Relaxed structures from a DFT study of interstitial Ar in Ta2O5 (C2/c)

They can include metastable forms and reference structures, such as a clean host or a free molecule. Learned potentials proposed many of the starting structures, and made any amorphous part.

A periodic cell (ArO50Ta20), relaxed in r2SCAN:
71
Lattice="6.4114 -7.3006 0.0282 -7.7548 -2.4335 5.341 -5.068 -7.3006 -5.3974" pbc="T T T"
Ta -0.802 -13.48 -4.151
Ta -3.599 -10.958 -3.971
Ar 0.98 -10.921 -4.02
O -5.397 -6.77 -4.05
Ta -3.592 -6.135 -3.949
O -1.805 -14.989 -3.413
O -1.766 -10.074 -3.395
O -4.299 -9.445 -2.908
O -0.819 -12.471 -2.598
O -7.174 -10.01 -2.526
O -0.77 -7.567 -2.514
O -4.054 -4.84 -2.548
O -3.29 -11.81 -2.017
O 3.131 -9.417 -2.036
O -3.197 -7.038 -2.012
Ta -7.868 -8.466 -1.488
O -6.109 -12.706 -1.362
Ta -1.417 -10.945 -1.447
O 0.381 -10.28 -1.361
O -6.071 -7.79 -1.384
Ta -1.421 -6.046 -1.424
O 0.351 -5.35 -1.35
Ta -4.304 -13.352 -1.299
Ta -4.293 -8.497 -1.324
Ta 2.119 -6.06 -1.224
Ta 2.177 -10.934 -1.143
O -2.466 -14.194 -0.756
O -8.853 -11.826 -0.721
O -2.388 -9.38 -0.737
O 3.889 -7.108 -0.658
O -2.388 -4.516 -0.608
O -8.084 -14.619 -0.212
O -4.807 -10.022 -0.24
O 1.398 -7.598 -0.165
O 1.465 -2.739 -0.167
O -4.92 -14.875 -0.133
O -4.982 -5.126 -0.12
O -1.437 -11.892 0.129
O -8.046 -9.31 0.103
O -1.392 -7.019 0.136
O -1.404 -2.193 0.166
O -10.402 -10.114 0.645
O -3.941 -7.657 0.635
O -3.965 -12.514 0.659
O 2.416 -5.257 0.716
O -3.924 -2.781 0.693
O -6.712 -11.026 1.206
Ta -8.583 -10.874 1.218
Ta -2.082 -8.538 1.186
Ta -8.55 -6.109 1.189
O -0.332 -9.295 1.322
O -6.779 -6.841 1.255
Ta -2.062 -3.683 1.301
Ta -4.858 -10.865 1.402
Ta 1.412 -8.541 1.42
Ta -5.016 -6.166 1.387
O -0.305 -4.396 1.395
O -9.49 -7.674 1.938
O -3.065 -10.077 1.994
O -3.143 -5.215 1.974
O -5.495 -9.357 2.522
O 0.758 -7.051 2.543
O -5.663 -4.62 2.494
O -2.093 -7.548 2.729
O -8.527 -5.171 2.78
O -4.685 -6.926 3.299
O -4.641 -2.103 3.325
Ta -2.832 -6.081 3.83
Ta -2.762 -10.985 3.948
O -1.001 -10.252 4.039
Ta -5.632 -3.66 4.046

A periodic cell (ArO50Ta20, charge +2), relaxed in r2SCAN:
71
Lattice="6.4114 -7.3006 0.0282 -7.7548 -2.4335 5.341 -5.068 -7.3006 -5.3974" pbc="T T T"
Ta -0.732 -13.468 -4.161
O -5.379 -6.839 -4.071
Ta -3.625 -10.911 -3.96
Ta -3.642 -6.045 -3.942
O -1.779 -14.975 -3.413
O -1.768 -10.063 -3.421
O -4.294 -9.441 -2.891
O -0.732 -12.404 -2.654
O 2.181 -11.94 -2.743
O -7.157 -10.029 -2.571
O -0.965 -7.592 -2.495
O -3.259 -11.835 -2.055
O 3.2 -9.402 -2.014
O -3.313 -6.933 -2.003
O -6.085 -12.718 -1.456
Ta -1.415 -10.946 -1.477
Ta -7.84 -8.51 -1.504
O 0.368 -10.226 -1.383
O -6.072 -7.799 -1.396
Ta -1.462 -6.004 -1.446
O 0.344 -5.374 -1.376
Ta -4.285 -13.382 -1.35
Ta -4.295 -8.481 -1.299
Ta 2.143 -10.891 -1.187
Ta 2.104 -6.01 -1.109
O -8.856 -11.85 -0.751
O -2.468 -14.286 -0.738
O -2.427 -9.397 -0.732
O 3.923 -7.038 -0.705
O -2.434 -4.496 -0.683
O -4.928 -10.063 -0.224
O 1.435 -7.636 -0.228
O -4.959 -5.141 -0.199
O 1.472 -2.722 -0.174
O -4.987 -14.833 -0.15
O -7.951 -14.501 -0.086
O -1.417 -11.926 0.079
O -7.827 -9.488 0.076
O -1.396 -6.977 0.134
O -1.384 -2.19 0.169
O -3.916 -12.533 0.604
O -10.354 -10.073 0.642
O -3.929 -7.679 0.617
O 2.424 -5.247 0.668
O -3.914 -2.793 0.664
Ta -2.01 -8.492 1.149
Ar -6.777 -12.682 1.161
Ta -8.682 -10.808 1.212
O -6.741 -6.862 1.237
Ta -8.484 -6.123 1.178
O -0.293 -9.295 1.296
Ta -4.977 -6.155 1.333
O -0.3 -4.405 1.335
Ta -2.064 -3.701 1.269
Ta -4.648 -10.911 1.374
Ta 1.46 -8.548 1.399
O -9.516 -7.657 1.939
O -3.14 -5.243 1.941
O -3.057 -10.051 1.974
O -6.458 -10.522 2.09
O -5.679 -9.294 2.354
O 0.779 -7.058 2.49
O -5.648 -4.652 2.456
O -2.087 -7.591 2.745
O -8.501 -5.138 2.739
O -4.654 -7.039 3.262
O -4.61 -2.116 3.311
Ta -2.805 -6.105 3.811
Ta -2.725 -10.979 3.974
O -0.965 -10.25 4.017
Ta -5.609 -3.689 4

A periodic cell (ArO50Ta20, charge +4), relaxed in r2SCAN:
71
Lattice="6.4114 -7.3006 0.0282 -7.7548 -2.4335 5.341 -5.068 -7.3006 -5.3974" pbc="T T T"
Ta -0.704 -13.175 -4.194
O -5.41 -6.727 -4.085
Ta -3.692 -10.967 -3.941
Ta -0.918 -8.722 -3.927
Ta -3.628 -6.059 -3.906
O -1.74 -14.89 -3.518
O -1.809 -10.198 -3.287
O 2.084 -11.851 -2.837
O -4.309 -9.45 -2.844
O -7.323 -10.056 -2.466
O -0.822 -12.524 -2.447
O -0.825 -7.691 -2.42
O -3.326 -11.795 -2.002
O -9.634 -9.274 -1.987
O -3.315 -6.945 -1.989
O 3.094 -9.349 -1.922
Ta -7.981 -8.107 -1.789
O -6.047 -12.745 -1.434
O 0.24 -10.204 -1.377
O -6.149 -7.843 -1.423
Ta -1.454 -6.132 -1.403
O 0.292 -5.349 -1.353
Ta -1.505 -11.031 -1.331
Ta 1.994 -10.874 -1.275
Ta -4.339 -8.497 -1.259
Ta -4.308 -13.368 -1.238
O -7.315 -10.693 -1.239
Ta 2.082 -5.998 -1.224
O -8.646 -11.552 -0.813
O -2.5 -9.39 -0.676
O -2.473 -4.503 -0.702
O -2.406 -14.156 -0.628
O 3.954 -6.835 -0.632
O 1.397 -7.54 -0.164
O -4.97 -5.075 -0.155
O -4.904 -14.893 -0.147
O -4.976 -9.992 -0.124
O 1.697 -2.614 -0.075
O -7.897 -14.08 0.174
O -1.493 -6.988 0.225
O -1.497 -11.817 0.306
O -1.488 -2.052 0.273
O -3.983 -12.51 0.723
O -10.199 -10.024 0.683
Ar -7.473 -8.919 0.73
O -4.008 -7.614 0.697
O 2.421 -5.182 0.724
O -3.985 -2.75 0.686
Ta -2.169 -3.716 1.009
Ta -2.195 -8.583 1.196
O -6.81 -11.585 1.313
O -0.401 -9.255 1.308
O -0.397 -4.326 1.303
Ta 1.324 -8.52 1.366
O -6.774 -6.599 1.422
Ta -8.599 -5.992 1.407
Ta -4.997 -6.018 1.433
Ta -4.999 -10.963 1.462
O -3.148 -10.091 2.045
O -9.554 -7.616 2.047
O -3.088 -5.175 2.028
O -5.604 -9.433 2.576
O 0.866 -7.044 2.578
O -5.573 -4.471 2.566
O -2.099 -7.685 2.875
O -8.555 -5.108 2.992
O -4.628 -6.873 3.379
Ta -2.722 -6.184 3.771
Ta -2.835 -10.843 4.017
O -1.037 -10.164 4.085
Ta -5.682 -3.497 4.109

A periodic cell (ArO50Ta20, charge -1, atomic moments summing to 0.8 μB), relaxed in r2SCAN:
71
Lattice="6.4114 -7.3006 0.0282 -7.7548 -2.4335 5.341 -5.068 -7.3006 -5.3974" pbc="T T T"
Ta -0.809 -13.479 -4.157
O -5.402 -6.748 -4.05
Ta -3.604 -10.956 -3.957
Ar 0.971 -10.945 -4.02
Ta -3.587 -6.137 -3.935
O -1.813 -14.995 -3.407
O -1.773 -10.07 -3.393
O -4.313 -9.436 -2.918
O -0.827 -12.472 -2.595
O -7.165 -10.011 -2.519
O -0.764 -7.563 -2.518
O -4.049 -4.837 -2.541
O -3.288 -11.809 -2.023
O 3.134 -9.415 -2.035
O -3.186 -7.039 -2.001
Ta -1.422 -10.949 -1.457
Ta -7.867 -8.462 -1.492
O -6.114 -12.71 -1.358
O 0.382 -10.285 -1.379
O -6.071 -7.782 -1.376
Ta -1.421 -6.04 -1.433
Ta -4.309 -13.361 -1.288
Ta -4.298 -8.494 -1.325
O 0.354 -5.351 -1.349
Ta 2.121 -6.06 -1.22
Ta 2.177 -10.922 -1.14
O -2.458 -14.195 -0.75
O -8.849 -11.827 -0.72
O -2.398 -9.375 -0.735
O 3.874 -7.115 -0.665
O -2.384 -4.516 -0.607
O -8.088 -14.626 -0.222
O -4.814 -10.017 -0.242
O 1.394 -7.599 -0.164
O 1.468 -2.741 -0.163
O -4.915 -14.874 -0.132
O -4.988 -5.12 -0.122
O -1.429 -11.887 0.13
O -8.033 -9.315 0.103
O -1.389 -7.021 0.127
O -1.4 -2.192 0.172
O -10.4 -10.116 0.642
O -3.943 -7.656 0.634
O -3.959 -12.508 0.656
O 2.409 -5.251 0.713
O -3.911 -2.779 0.698
O -6.709 -11.05 1.214
Ta -8.577 -10.872 1.21
Ta -2.073 -8.545 1.173
Ta -8.545 -6.1 1.185
O -0.329 -9.309 1.326
O -6.778 -6.838 1.261
Ta -2.061 -3.682 1.306
Ta -4.858 -10.861 1.403
Ta 1.411 -8.54 1.423
Ta -5.012 -6.164 1.383
O -0.307 -4.405 1.39
O -9.482 -7.666 1.933
O -3.058 -10.074 1.996
O -3.153 -5.216 1.966
O -5.498 -9.351 2.516
O 0.754 -7.057 2.545
O -5.662 -4.617 2.497
O -2.097 -7.546 2.717
O -8.529 -5.17 2.786
O -4.692 -6.924 3.295
O -4.64 -2.105 3.331
Ta -2.833 -6.084 3.822
Ta -2.761 -10.986 3.95
O -1.001 -10.256 4.042
Ta -5.632 -3.663 4.055

A periodic cell (ArO50Ta20, charge +1, atomic moments summing to 0.9 μB), relaxed in r2SCAN:
71
Lattice="6.4114 -7.3006 0.0282 -7.7548 -2.4335 5.341 -5.068 -7.3006 -5.3974" pbc="T T T"
Ta -0.807 -13.462 -4.155
O -5.401 -6.771 -4.116
Ta -3.583 -10.954 -3.992
Ta -3.582 -6.188 -4.017
Ar 1.279 -11.07 -3.867
O -1.81 -14.978 -3.415
O -1.734 -10.085 -3.419
O -4.269 -9.44 -2.909
O -0.793 -12.456 -2.602
O -7.169 -10.002 -2.542
O -0.788 -7.533 -2.543
O -4.169 -5.085 -2.381
O -3.274 -11.803 -2.026
O 3.111 -9.454 -2.044
O -3.203 -7.011 -2.032
Ta -7.86 -8.467 -1.494
Ta -1.438 -10.946 -1.448
O 0.372 -10.26 -1.359
O -6.067 -7.775 -1.405
Ta -1.409 -6.023 -1.428
Ta -4.291 -13.34 -1.299
O -6.1 -12.706 -1.313
Ta -4.309 -8.509 -1.319
O 0.352 -5.332 -1.348
Ta 2.117 -6.073 -1.239
Ta 2.141 -10.87 -1.054
O -2.452 -14.191 -0.759
O -8.861 -11.797 -0.746
O -2.413 -9.381 -0.737
O 3.916 -7.042 -0.688
O -2.413 -4.506 -0.624
O -4.872 -14.916 -0.192
O -4.884 -10.014 -0.245
O 1.413 -7.604 -0.176
O 1.464 -2.735 -0.182
O -8.05 -14.469 -0.092
O -5.009 -5.097 -0.076
O -1.434 -11.887 0.127
O -8.011 -9.328 0.101
O -1.405 -7.013 0.126
O -1.43 -2.182 0.152
O -3.955 -12.494 0.634
O -10.415 -10.136 0.629
O -3.946 -7.654 0.621
O 2.419 -5.258 0.701
O -3.944 -2.779 0.689
O -6.735 -11.202 1.209
Ta -8.571 -10.886 1.207
Ta -2.087 -8.519 1.195
Ta -8.538 -6.105 1.186
O -0.338 -9.277 1.326
O -6.782 -6.853 1.271
Ta -2.046 -3.688 1.296
Ta -4.867 -10.866 1.391
Ta 1.394 -8.496 1.44
Ta -5.011 -6.176 1.404
O -0.295 -4.39 1.395
O -9.564 -7.63 1.94
O -3.094 -10.071 1.979
O -3.138 -5.206 1.972
O -5.555 -9.389 2.501
O 0.745 -7.009 2.515
O -5.674 -4.629 2.487
O -2.107 -7.549 2.754
O -8.534 -5.152 2.768
O -4.664 -6.946 3.313
O -4.64 -2.09 3.315
Ta -2.824 -6.059 3.845
Ta -2.753 -10.97 3.94
O -1.002 -10.249 4.027
Ta -5.629 -3.66 4.022

A periodic cell (ArO50Ta20, charge +3, atomic moments summing to 0.9 μB), relaxed in r2SCAN:
71
Lattice="6.4114 -7.3006 0.0282 -7.7548 -2.4335 5.341 -5.068 -7.3006 -5.3974" pbc="T T T"
Ta -0.727 -13.223 -4.142
O -5.423 -6.774 -4.056
Ta -0.909 -8.81 -4.003
Ta -3.74 -10.991 -3.931
Ta -3.647 -6.089 -3.909
O -1.801 -14.85 -3.459
O -1.849 -10.219 -3.296
O 2.067 -11.875 -2.839
O -7.022 -9.807 -2.818
O -4.329 -9.484 -2.792
O -0.834 -7.718 -2.468
O -0.81 -12.483 -2.447
O -3.333 -11.823 -1.971
O -3.317 -6.954 -1.999
O 3.095 -9.363 -1.935
Ta -7.925 -8.173 -1.729
O -7.141 -10.192 -1.518
Ta -1.417 -6.193 -1.464
O -6.084 -12.64 -1.358
O 0.23 -10.204 -1.373
O -6.11 -7.766 -1.361
O 0.307 -5.368 -1.368
Ta -1.534 -11 -1.314
Ta 1.985 -10.874 -1.293
Ta -4.35 -13.378 -1.239
Ta -4.311 -8.491 -1.229
Ta 2.105 -6.003 -1.21
O -2.476 -4.542 -0.79
O -2.432 -14.191 -0.646
O -8.83 -11.724 -0.641
O -2.499 -9.378 -0.649
O 3.955 -6.865 -0.62
O -4.938 -14.889 -0.136
O -4.978 -9.976 -0.093
O 1.406 -7.539 -0.13
O -4.958 -5.064 -0.135
O 1.476 -2.64 -0.053
O -7.858 -14.161 0.188
O -1.493 -6.986 0.2
O -1.459 -2.129 0.182
O -1.484 -11.837 0.291
O -3.979 -12.516 0.724
O -10.227 -10.039 0.702
O -3.998 -7.599 0.716
O 2.424 -5.173 0.728
O -3.965 -2.761 0.662
Ar -7.475 -8.959 0.754
Ta -2.17 -3.803 0.918
O -6.788 -11.619 1.34
O -0.388 -9.231 1.341
Ta -2.17 -8.509 1.282
O -0.419 -4.418 1.311
Ta 1.36 -8.532 1.397
O -6.772 -6.624 1.402
Ta -8.604 -6.018 1.372
Ta -5 -6.024 1.446
Ta -4.98 -10.968 1.479
O -9.556 -7.638 2.021
O -3.139 -10.065 2.05
O -3.114 -5.105 2.055
O -5.604 -9.446 2.591
O 0.78 -7.061 2.595
O -5.6 -4.503 2.587
O -2.133 -7.549 2.877
O -8.555 -5.093 2.931
O -4.633 -6.877 3.391
O -4.505 -2.04 3.392
Ta -2.781 -6.03 3.901
Ta -2.785 -10.834 4.004
O -0.996 -10.164 4.1
Ta -5.635 -3.569 4.156

A periodic cell (ArO50Ta20, charge +4), relaxed in r2SCAN:
71
Lattice="6.4114 -7.3006 0.0282 -7.7548 -2.4335 5.341 -5.068 -7.3006 -5.3974" pbc="T T T"
Ta -0.738 -13.486 -4.154
Ta -3.677 -10.951 -3.98
O -5.393 -6.86 -4.034
Ta -3.695 -5.993 -3.93
O -1.797 -10.026 -3.375
O -1.749 -14.998 -3.331
O -4.328 -9.488 -2.88
O 2.156 -11.918 -2.733
O -0.51 -7.61 -2.69
O -0.736 -12.419 -2.646
O -7.157 -10.057 -2.522
O 0.785 -7.997 -2.309
O -3.269 -11.848 -2.077
O -3.122 -7.055 -2.102
O 3.099 -9.368 -2.028
O -6.088 -12.714 -1.459
Ta -1.44 -11.01 -1.483
Ta -1.482 -5.943 -1.482
Ta -7.807 -8.535 -1.439
O -6.044 -7.817 -1.353
O 0.35 -5.387 -1.407
Ta -4.296 -13.384 -1.329
O 0.33 -10.254 -1.331
Ta -4.275 -8.524 -1.303
Ta 2.078 -10.911 -1.131
Ta 2.1 -6.025 -1.109
O -8.874 -11.891 -0.766
O -2.471 -14.326 -0.694
O -2.438 -9.446 -0.714
O 3.924 -7.032 -0.701
O -2.418 -4.52 -0.679
O -4.957 -10.047 -0.185
O -4.953 -5.194 -0.217
O 1.465 -2.689 -0.175
O -5.022 -14.806 -0.137
O -7.88 -14.464 -0.017
O 1.518 -7.561 -0.04
O -1.317 -7.059 0.017
O -1.418 -11.966 0.097
O -7.788 -9.592 0.121
O -1.404 -2.209 0.207
O -10.51 -10.057 0.525
O -3.916 -12.521 0.615
O -3.885 -7.688 0.591
O 2.453 -5.205 0.644
O -3.905 -2.83 0.674
Ta -8.948 -10.94 0.889
Ta -1.936 -8.507 1.077
Ar -6.743 -12.416 1.215
Ta -8.451 -6.156 1.179
O -0.26 -9.344 1.306
O -6.731 -6.925 1.262
Ta -4.96 -6.209 1.331
O -0.322 -4.444 1.311
Ta -2.092 -3.72 1.326
Ta -4.584 -10.907 1.383
Ta 1.493 -8.571 1.496
O -9.505 -7.729 1.921
O -3.068 -10.046 1.952
O -3.159 -5.268 1.955
O -5.868 -9.531 2.421
O -5.704 -4.7 2.398
O 0.756 -7.096 2.544
O -2.047 -7.637 2.719
O -8.576 -5.182 2.758
O -4.629 -7.085 3.253
O -4.617 -2.174 3.357
Ta -2.748 -6.224 3.788
O -1.079 -10.229 3.934
Ta -5.78 -3.683 3.893
Ta -2.81 -11.039 4.005

A periodic cell (ArO50Ta20, charge +2), relaxed in r2SCAN:
71
Lattice="6.4114 -7.3006 0.0282 -7.7548 -2.4335 5.341 -5.068 -7.3006 -5.3974" pbc="T T T"
Ta -0.731 -13.323 -4.15
O -5.383 -6.774 -4.088
Ta -3.605 -6.146 -3.94
Ta -3.575 -11.163 -3.564
O -1.73 -14.859 -3.424
O -1.831 -10.12 -3.413
O -4.291 -9.457 -2.955
O 2.164 -11.867 -2.905
O -0.71 -12.366 -2.567
O -7.138 -9.866 -2.641
O -0.79 -7.584 -2.632
O 3.191 -9.332 -2.05
O -3.236 -6.961 -2.084
O -3.189 -11.851 -1.872
Ta -7.718 -8.389 -1.481
Ta -1.383 -6.05 -1.493
O 0.399 -5.407 -1.521
Ta -1.266 -10.886 -1.38
O -5.956 -7.722 -1.363
Ta 2.202 -6.051 -1.378
Ta 2.232 -10.911 -1.326
O 0.459 -10.145 -1.336
Ta -4.218 -8.521 -1.297
Ta -4.309 -13.492 -1.21
O -6.057 -12.695 -1.121
O -8.941 -11.787 -0.806
O -2.399 -4.48 -0.769
O -2.395 -14.207 -0.712
O -2.383 -9.363 -0.746
O 4.002 -6.88 -0.725
Ar 1.181 -3.016 -0.649
O 1.498 -7.527 -0.265
O -4.9 -15.011 -0.24
O -4.906 -10.025 -0.248
O -4.9 -5.092 -0.25
O -7.876 -9.463 0.022
O -7.897 -14.265 0.064
O -1.385 -7.005 0.078
O -1.392 -2.088 0.076
O -1.35 -11.853 0.162
O -10.411 -10.171 0.549
O -3.892 -7.607 0.595
O -3.858 -2.727 0.645
O -3.905 -12.534 0.656
O 2.437 -5.165 0.692
O -0.215 -4.411 0.771
Ta -8.525 -10.979 1.155
Ta -2.05 -8.49 1.216
Ta -8.471 -6.088 1.212
Ta -2.084 -3.572 1.212
O -6.737 -11.64 1.289
Ta -4.943 -10.983 1.345
O -0.254 -9.162 1.317
Ta 1.512 -8.417 1.321
O -6.674 -6.742 1.285
Ta -4.902 -6.028 1.33
O -3.072 -10.037 1.924
O -9.504 -7.65 1.899
O -3.071 -5.145 1.937
O -0.441 -4.63 2.245
O -5.564 -9.429 2.402
O -5.514 -4.447 2.424
O 0.844 -6.965 2.503
O -2.055 -7.5 2.782
O -8.496 -5.097 2.762
O -4.522 -1.891 3.247
O -4.585 -6.9 3.276
Ta -2.731 -10.847 3.867
Ta -2.748 -6.021 3.879
Ta -5.461 -3.328 3.901
O -0.923 -10.198 3.955

A periodic cell (ArO120Ta48), relaxed in r2SCAN:
169
Lattice="-12.8228 0 -0.0563 -3.7247 7.3006 -10.7666 -3.7247 -7.3006 -10.7666" pbc="T T T"
O -17.803 -0.387 -20.876
O -7.783 0.545 -20.18
O -10.587 -0.389 -19.556
O -13.078 0.261 -19.014
O -15.911 -0.288 -18.725
O -12.077 -2.083 -18.167
O -18.387 0.225 -18.187
Ta -10.228 -1.21 -17.585
Ta -16.613 1.217 -17.611
O -8.455 -0.488 -17.508
O -14.848 1.932 -17.517
Ta -6.682 -1.221 -17.41
Ta -13.071 1.227 -17.447
O -17.669 -2.1 -16.852
O -11.243 0.344 -16.865
O -17.578 2.769 -16.804
O -7.371 -2.72 -16.323
O -13.752 -0.272 -16.323
O -7.355 2.177 -16.23
O -10.24 -2.159 -16.012
O -16.621 0.257 -16.031
O -10.227 2.691 -16.043
O -12.758 -2.772 -15.476
O -6.334 -0.356 -15.459
O -12.731 2.088 -15.498
Ta -10.935 -3.657 -14.894
Ta -17.322 -1.222 -14.925
Ta -10.907 1.198 -14.91
Ta -17.263 3.617 -14.913
O -9.166 -4.389 -14.841
Ta -7.4 -3.687 -14.751
O -15.547 -1.94 -14.818
O -9.14 0.468 -14.82
O -15.498 2.914 -14.818
Ta -13.728 3.645 -14.768
Ta -13.775 -1.219 -14.744
Ta -7.371 1.169 -14.702
O -5.543 -2.786 -14.16
O -11.923 -0.344 -14.17
O -11.905 4.531 -14.187
O -5.509 2.094 -14.143
O -14.422 0.309 -13.663
O -14.424 5.143 -13.652
O -14.437 -4.612 -13.615
O -8.036 -2.163 -13.634
O -8.034 2.684 -13.599
O -17.306 -5.119 -13.442
O -10.893 2.178 -13.351
O -10.918 -2.697 -13.327
O -17.331 -0.274 -13.338
O -17.291 4.58 -13.34
O -7.081 -4.533 -12.855
O -13.436 -2.078 -12.793
O -7.017 0.341 -12.784
O -13.385 2.812 -12.817
O -6.995 5.201 -12.809
Ta -5.225 -3.643 -12.297
Ta -11.593 -6.073 -12.215
Ta -11.582 -1.182 -12.213
Ta -5.172 1.282 -12.225
O -16.203 1.952 -12.155
Ta -11.551 3.697 -12.237
O -9.787 4.409 -12.151
Ta -5.156 6.077 -12.198
O -9.815 -5.367 -12.142
Ta -14.445 -3.63 -12.055
O -16.248 -2.987 -12.14
Ta -8.028 -1.213 -12.057
O -9.797 -0.5 -12.135
Ta -14.415 1.279 -12.095
Ta -8.015 3.681 -12.053
Ta -14.436 6.091 -12.077
Ta -8.049 -6.081 -12.041
O -12.59 -4.513 -11.485
O -12.542 0.398 -11.509
O -6.179 2.843 -11.486
O -12.587 5.219 -11.497
O -6.174 -2.087 -11.444
O -14.969 -0.247 -11.01
O -15.101 4.591 -10.96
O -15.049 -5.155 -10.896
O -5.407 -4.865 -10.938
O -8.681 -2.714 -10.939
O -8.694 2.19 -10.923
O -8.756 7.014 -10.934
O -11.546 2.745 -10.655
O -11.586 -7.039 -10.648
O -11.591 -2.148 -10.646
O -5.347 0.436 -10.626
O -5.143 5.141 -10.609
O -7.742 -5.251 -10.091
O -14.103 -2.766 -10.111
O -7.732 -0.329 -10.093
O -14.071 2.112 -10.13
O -7.671 4.529 -10.1
Ta -12.225 1.249 -9.555
Ta -5.88 -6.174 -9.542
Ta -12.255 -3.67 -9.542
O -4.053 -1.286 -9.479
Ta -5.928 -1.112 -9.516
Ta -5.831 3.635 -9.516
Ta -12.23 6.05 -9.527
Ta -15.055 -6.17 -9.353
O -10.47 -4.346 -9.448
Ta -8.685 -3.664 -9.355
Ar -4.074 -3.626 -9.403
Ta -15.012 -1.117 -9.384
O -10.469 0.508 -9.447
O -4.058 2.922 -9.419
Ta -15.108 3.636 -9.382
O -10.47 5.314 -9.448
Ta -8.71 6.049 -9.369
Ta -8.713 1.248 -9.344
O -13.191 -5.257 -8.807
O -6.839 -2.756 -8.779
O -13.209 -0.319 -8.8
O -6.867 2.109 -8.768
O -13.27 4.529 -8.798
O -15.625 0.406 -8.263
O -9.355 -2.148 -8.249
O -9.389 2.737 -8.238
O -2.97 5.14 -8.229
O -5.902 -5.159 -7.995
O -15.515 -4.853 -7.965
O -12.26 -2.711 -7.962
O -12.239 2.195 -7.978
O -5.917 -0.246 -7.89
O -5.84 4.593 -7.939
O -14.77 -2.084 -7.457
O -8.352 -4.51 -7.409
O -8.376 0.386 -7.394
O -14.757 2.83 -7.417
Ta -6.495 -3.636 -6.839
Ta -12.907 -1.209 -6.844
O -11.14 -0.496 -6.758
Ta -6.521 1.278 -6.804
Ta -12.923 3.682 -6.845
O -4.691 -2.989 -6.747
Ta -9.355 -1.184 -6.68
O -4.737 1.962 -6.732
Ta -9.385 3.696 -6.659
O -11.151 4.408 -6.745
Ta -2.95 1.282 -6.616
Ta -2.888 -3.64 -6.543
O -7.506 -2.08 -6.1
O -13.925 0.342 -6.115
O -7.55 2.808 -6.08
O -10.021 -2.698 -5.569
O -3.61 -0.271 -5.548
O -10.044 2.179 -5.545
O -12.905 -2.16 -5.266
O -12.903 2.683 -5.302
O -6.515 0.303 -5.239
O -2.574 -2.785 -4.68
O -9.016 -0.342 -4.727
O -2.607 2.092 -4.697
Ta -7.165 -1.217 -4.152
Ta -13.569 1.168 -4.199
O -5.393 -1.939 -4.073
O -11.8 0.468 -4.077
Ta -3.621 -1.22 -3.963
Ta -10.034 1.2 -3.985
O -1.781 -0.355 -3.379
O -8.208 2.089 -3.395
O -4.315 0.257 -2.857
O -7.187 -0.268 -2.574
O -9.697 0.343 -2.032
O -12.484 -0.486 -1.386
O -2.551 0.218 -0.703
